Relaxed structures: Im-3m K(110) on Fm-3m K2Pt(110)

2 cells of K(110) on 1 of K2Pt(110), with [001] along [1-10]; the film is strained by −0.1% and −0.1% in the plane and +0.1% along its normal. The learned potential PET-MAD placed the film on the substrate, for up to three pairs of terminations. DFT then relaxed up to 6 Å on each side of the interface, with the rest of the substrate held and the rest of the film rigid, and the same atoms of each slab alone.

The interface (26 K and 9 Pt atoms), relaxed in r2SCAN+rVV10:
35
Lattice="5.2999 0 0 0 7.4952 0 0 0 50.4" pbc="T T F"
K 2.652 1.771 7.185
K 2.651 5.721 7.189
Pt 5.294 7.491 7.343
Pt 2.645 3.746 9.764
K 5.298 1.88 9.864
K 0.001 5.613 9.869
Pt 0 0 12.476
K 2.65 1.874 12.476
K 2.65 5.621 12.476
K 0 1.874 15.126
Pt 2.65 3.748 15.126
K 0 5.621 15.126
Pt 0 0 17.776
K 2.65 1.874 17.776
K 2.65 5.621 17.776
K 0 1.874 20.426
Pt 2.65 3.748 20.426
K 0 5.621 20.426
Pt 0 0 23.076
K 2.65 1.874 23.076
K 2.65 5.621 23.076
K 0 1.878 25.694
K 0 5.606 25.68
Pt 2.653 3.735 25.767
K 2.64 1.787 28.324
K 2.643 5.666 28.32
Pt 5.283 7.477 28.304
K 5.285 7.438 31.43
K 2.64 3.686 32.415
K 2.618 7.392 35.478
K 5.267 3.65 35.952
K 2.59 3.33 39.466
K 5.24 7.078 39.466
K 5.242 3.329 43.215
K 2.592 7.076 43.215

The slab of Fm-3m K2Pt(110) alone (18 K and 9 Pt atoms), relaxed in r2SCAN+rVV10:
27
Lattice="5.2999 0 0 0 7.4952 0 0 0 34.56" pbc="T T F"
K 2.652 1.771 6.686
K 2.651 5.721 6.69
Pt 5.294 7.491 6.844
Pt 2.645 3.746 9.266
K 5.298 1.88 9.366
K 0.001 5.613 9.37
Pt 0 0 11.977
K 2.65 1.874 11.977
K 2.65 5.621 11.977
K 0 1.874 14.627
Pt 2.65 3.748 14.627
K 0 5.621 14.627
Pt 0 0 17.277
K 2.65 1.874 17.277
K 2.65 5.621 17.277
K 0 1.874 19.927
Pt 2.65 3.748 19.927
K 0 5.621 19.927
Pt 0 0 22.577
K 2.65 1.874 22.577
K 2.65 5.621 22.577
K 0 1.877 25.19
K 0.002 5.612 25.184
Pt 2.647 3.743 25.294
Pt 5.298 7.486 27.709
K 2.653 1.764 27.874
K 2.654 5.718 27.866

The strained slab of Im-3m K(110) alone (8 K atoms), relaxed in r2SCAN+rVV10:
8
Lattice="5.2999 0 0 0 7.4952 0 0 0 25.6" pbc="T T F"
K 2.629 3.652 7.207
K 5.299 7.379 7.202
K 2.587 7.043 10.943
K 5.233 3.302 10.958
K 2.59 3.33 14.65
K 5.24 7.078 14.65
K 5.242 3.329 18.398
K 2.592 7.076 18.398
